Relaxed structures from a DFT study of one W atom on free-standing graphene with a single C vacancy whose 3 rim atoms are replaced by N

They can include metastable forms and reference structures, such as a clean host or a free molecule. Learned potentials proposed many of the starting structures, and made any amorphous part.

A slab (C68N3W, net moment 3 μB), relaxed in r2SCAN+rVV10:
72
Lattice="14.7285 0 0 -7.3642 12.7552 0 0 0 14" pbc="T T F"
C 7.363 0.003 6.127
C 7.363 1.419 6.141
C 7.363 4.252 6.144
C -2.458 5.671 6.139
C 2.455 5.671 6.14
C 4.91 5.668 6.143
C 9.816 5.668 6.141
C -1.231 6.381 6.124
C 1.228 6.381 6.124
C 3.683 6.377 6.128
C 11.043 6.377 6.127
C -3.682 7.792 6.14
C -1.229 7.795 6.098
C 1.226 7.795 6.098
C 3.68 7.792 6.139
C -2.455 8.501 6.124
C -0.001 8.504 6.092
C 2.452 8.5 6.123
C -0.001 9.921 6.097
C -1.225 10.63 6.124
C 1.222 10.63 6.123
C -1.226 12.047 6.14
C 1.223 12.047 6.138
C 4.917 0.002 6.21
C 9.808 0.002 6.205
C 4.9 1.417 6.22
C 9.826 1.417 6.215
C 6.131 2.127 6.161
C 8.595 2.127 6.159
C 3.676 3.536 6.221
C 6.135 3.543 6.155
C 8.591 3.543 6.153
C 11.05 3.536 6.216
C 4.907 4.248 6.162
C 9.819 4.248 6.159
C 2.46 4.259 6.21
C 12.266 4.259 6.206
C -0.001 5.675 6.163
C 7.363 5.67 6.155
C 6.138 6.381 6.161
C 8.587 6.381 6.161
C 6.139 7.802 6.219
C 8.586 7.803 6.219
C 4.905 8.495 6.208
C 9.82 8.495 6.209
C -2.451 9.918 6.164
C 2.448 9.918 6.161
C 3.662 2.115 6.299
C 11.064 2.115 6.293
C -1.234 3.566 6.326
C 1.231 3.567 6.329
C -0.001 4.274 6.285
C 7.363 8.525 6.297
C -4.893 9.905 6.329
C 4.89 9.905 6.327
C -3.665 10.619 6.287
C 3.662 10.619 6.283
C -3.661 12.039 6.33
C 3.658 12.04 6.324
C 2.426 1.402 6.492
C 12.3 1.401 6.486
C 7.363 9.952 6.491
C -1.227 2.185 6.551
C 1.225 2.185 6.555
C -6.087 10.601 6.556
C 6.084 10.601 6.554
C -4.861 12.725 6.557
C 4.858 12.725 6.551
N -0.002 1.615 6.907
N -5.967 11.948 6.912
N 5.964 11.948 6.906
W 14.726 0.001 7.909

A slab (C68N3W, net moment 1 μB), relaxed in r2SCAN+rVV10:
72
Lattice="14.7285 0 0 -7.3642 12.7552 0 0 0 14" pbc="T T F"
C 7.363 0.003 6.12
C 7.363 1.419 6.13
C 6.131 2.127 6.148
C 8.595 2.127 6.146
C 6.135 3.543 6.139
C 8.591 3.543 6.137
C 4.907 4.248 6.148
C 9.819 4.247 6.145
C 7.363 4.252 6.126
C -2.458 5.671 6.133
C 2.455 5.672 6.136
C 4.91 5.668 6.131
C 7.363 5.67 6.138
C 9.816 5.668 6.128
C -1.231 6.381 6.121
C 1.228 6.381 6.123
C 3.683 6.376 6.121
C 6.139 6.381 6.148
C 8.587 6.381 6.146
C 11.043 6.377 6.118
C -3.682 7.792 6.133
C -1.229 7.795 6.096
C 1.226 7.795 6.098
C 3.68 7.792 6.136
C -2.455 8.5 6.121
C -0.001 8.504 6.092
C 2.452 8.5 6.124
C -0.001 9.921 6.098
C -1.225 10.63 6.123
C 1.222 10.63 6.123
C -1.226 12.047 6.135
C 1.223 12.047 6.135
C 4.917 0.002 6.204
C 9.808 0.002 6.203
C 4.9 1.417 6.211
C 9.826 1.417 6.209
C 3.676 3.536 6.212
C 11.05 3.536 6.208
C 2.46 4.259 6.205
C 12.266 4.259 6.201
C -0.001 5.676 6.161
C 6.14 7.803 6.211
C 8.586 7.803 6.21
C 4.905 8.495 6.205
C 9.82 8.495 6.203
C -2.45 9.918 6.162
C 2.448 9.918 6.163
C 3.662 2.115 6.292
C 11.064 2.115 6.288
C -1.234 3.566 6.324
C 1.231 3.567 6.326
C -0.001 4.274 6.284
C 7.363 8.525 6.291
C -4.893 9.905 6.326
C 4.89 9.905 6.327
C -3.664 10.619 6.285
C 3.662 10.618 6.285
C -3.661 12.039 6.327
C 3.658 12.04 6.326
C 2.426 1.402 6.489
C 12.3 1.402 6.485
C 7.363 9.952 6.488
C -1.227 2.185 6.551
C 1.225 2.185 6.553
C -6.087 10.601 6.555
C 6.084 10.601 6.553
C -4.861 12.725 6.555
C 4.858 12.725 6.551
N -0.002 1.616 6.907
N -5.966 11.947 6.912
N 5.964 11.948 6.907
W 14.726 0.001 7.908

A slab (C68N3W, net moment 2 μB), relaxed in r2SCAN+rVV10:
72
Lattice="14.7285 0 0 -7.3642 12.7552 0 0 0 14" pbc="T T F"
N -6.28 11.323 5.916
W -6.602 12.612 7.12
C 8.532 10.557 7.197
C 7.309 9.854 7.507
C -4.93 9.923 7.567
C 6.113 10.585 7.636
N 6.173 11.968 7.631
C 8.58 7.778 7.69
C 7.336 8.468 7.673
C 9.804 8.515 7.684
C 9.822 5.665 7.847
C 8.59 6.374 7.798
C -3.695 7.811 7.808
C 6.12 7.77 7.813
C -2.472 8.525 7.842
C 4.902 8.489 7.84
C -2.48 9.941 7.845
C 4.895 9.9 7.787
C -3.719 10.641 7.771
C 3.686 10.626 7.84
C 3.731 12.043 7.827
C 4.997 12.714 7.773
C 7.374 0.009 7.928
C 9.857 0.004 7.876
C 7.375 1.421 7.933
C 9.852 1.415 7.881
C 12.345 1.398 7.857
C 8.612 2.125 7.906
C 11.093 2.111 7.881
C 6.139 3.545 7.942
C 8.602 3.539 7.896
C 11.065 3.536 7.908
C 7.371 4.248 7.903
C 9.83 4.248 7.886
C -2.458 4.275 7.941
C -2.462 5.692 7.919
C 4.906 5.67 7.94
C 7.363 5.66 7.859
C -3.69 6.393 7.859
C -1.239 6.409 7.938
C 6.133 6.364 7.88
C -1.24 7.82 7.906
C 1.221 7.819 7.949
C 3.674 7.799 7.915
C -0.009 8.527 7.927
C 2.452 8.517 7.925
C -0.01 9.941 7.922
C 2.454 9.932 7.898
C -1.243 10.647 7.914
C 1.227 10.644 7.914
C -1.23 12.059 7.938
C 1.247 12.057 7.906
C 4.898 0.007 7.986
C 4.9 1.431 7.988
C 2.432 1.454 8.04
N 0.005 1.556 7.992
C 6.138 2.13 7.958
C -1.195 2.181 7.953
C 1.203 2.221 8.043
C 3.677 2.157 7.978
C -1.227 3.586 7.986
C 1.23 3.614 8.014
C 3.682 3.565 7.975
C -0.003 4.307 8.004
C 2.462 4.292 7.992
C 4.914 4.258 7.959
C -0.007 5.709 7.979
C 2.453 5.699 7.98
C 1.225 6.409 7.974
C 3.682 6.39 7.951
C -3.704 12.06 7.968
C 2.457 0.029 8.084

A slab (C68N3W, net moment 3 μB), relaxed in r2SCAN+rVV10:
72
Lattice="14.7285 0 0 -7.3642 12.7552 0 0 0 14" pbc="T T F"
W 0 -0.001 6.087
N -0.004 1.614 7.088
N -5.969 11.946 7.09
N 5.96 11.945 7.079
C -1.232 2.183 7.439
C 1.221 2.183 7.448
C -6.09 10.599 7.443
C 6.079 10.598 7.434
C 4.853 12.722 7.433
C 2.422 1.399 7.518
C 12.295 1.399 7.5
C 7.359 9.95 7.503
C -4.865 12.722 7.452
C 3.657 2.113 7.718
C 11.059 2.113 7.697
C -1.238 3.564 7.668
C 1.227 3.564 7.676
C -0.006 4.271 7.715
C 7.358 8.523 7.701
C -4.898 9.902 7.675
C 4.886 9.902 7.662
C -3.669 10.616 7.723
C 3.657 10.616 7.705
C -3.665 12.037 7.683
C 3.653 12.037 7.662
C 4.913 0 7.807
C 9.804 0 7.788
C 4.895 1.414 7.799
C 9.822 1.414 7.78
C 8.59 2.124 7.848
C 3.672 3.534 7.795
C 11.045 3.534 7.779
C 9.814 4.245 7.843
C 2.455 4.257 7.801
C 12.261 4.257 7.789
C -0.006 5.673 7.84
C 6.134 6.379 7.847
C 8.582 6.379 7.844
C 6.135 7.8 7.781
C 8.582 7.8 7.783
C 4.9 8.492 7.788
C 9.816 8.492 7.795
C -2.455 9.915 7.846
C 2.444 9.915 7.833
C 7.359 0 7.884
C 7.359 1.417 7.872
C 6.127 2.125 7.857
C 6.13 3.54 7.861
C 8.587 3.54 7.854
C 4.902 4.245 7.854
C 7.358 4.249 7.869
C -2.463 5.669 7.863
C 2.451 5.669 7.869
C 4.905 5.666 7.868
C 7.358 5.667 7.855
C 9.812 5.666 7.862
C -1.235 6.378 7.879
C 1.224 6.378 7.881
C 3.679 6.374 7.88
C 11.038 6.374 7.877
C -3.687 7.79 7.867
C -1.233 7.792 7.908
C 1.222 7.793 7.905
C 3.675 7.79 7.862
C -2.459 8.498 7.884
C -0.006 8.501 7.913
C 2.447 8.498 7.876
C -0.006 9.918 7.908
C -1.23 10.627 7.886
C 1.218 10.627 7.877
C -1.23 12.045 7.874
C 1.219 12.045 7.864

A slab (C68N3W, net moment 3 μB), relaxed in r2SCAN+rVV10:
72
Lattice="14.7285 0 0 -7.3642 12.7552 0 0 0 14" pbc="T T F"
N -6.594 12.385 5.657
W -6.652 12.588 7.331
C 8.511 10.598 7.926
C -4.963 9.94 8.048
N 6.122 11.934 7.986
C 2.54 0.023 8.083
C 12.339 1.379 8.147
C 7.332 9.867 8.079
C -3.7 10.634 8.087
C 6.086 10.575 8.093
C -3.648 12.057 8.138
C 4.975 12.69 8.096
C 4.938 0.004 8.229
C 2.458 1.43 8.203
C 9.854 1.404 8.218
N 0.004 1.542 8.193
C 3.694 2.143 8.242
C 11.094 2.096 8.201
C -1.196 2.157 8.21
C 1.212 2.189 8.249
C 11.067 3.522 8.244
C 11.039 6.384 8.249
C -3.699 7.804 8.21
C 8.583 7.78 8.209
C -2.47 8.51 8.209
C 7.344 8.465 8.205
C 9.795 8.514 8.161
C -2.476 9.93 8.172
C 4.884 9.882 8.215
C -1.234 10.633 8.223
C 3.674 10.609 8.22
C -1.205 12.049 8.238
C 1.252 12.042 8.245
C 3.715 12.023 8.182
C 2.488 12.744 8.219
C 4.922 1.423 8.25
C 7.387 1.412 8.264
C 6.155 2.124 8.278
C 8.62 2.115 8.254
C 6.151 3.536 8.304
C 8.61 3.53 8.27
C -1.225 3.568 8.279
C 1.236 3.583 8.294
C 3.693 3.551 8.303
C 4.922 4.245 8.326
C 7.38 4.239 8.297
C 9.835 4.235 8.261
C -2.454 4.259 8.269
C 0 4.279 8.305
C 2.468 4.269 8.317
C -2.46 5.678 8.272
C -0.004 5.687 8.313
C 2.456 5.676 8.339
C 4.911 5.657 8.339
C 7.372 5.652 8.297
C 9.824 5.656 8.259
C -1.237 6.39 8.286
C 1.226 6.385 8.326
C 3.684 6.37 8.343
C 6.138 6.355 8.316
C 8.595 6.362 8.261
C -1.241 7.805 8.261
C 1.22 7.798 8.309
C 3.675 7.78 8.32
C 6.125 7.762 8.28
C -0.008 8.508 8.276
C 2.449 8.497 8.304
C 4.899 8.47 8.282
C -0.008 9.923 8.256
C 2.447 9.911 8.267
C 1.226 10.626 8.259
C 0.025 12.753 8.252
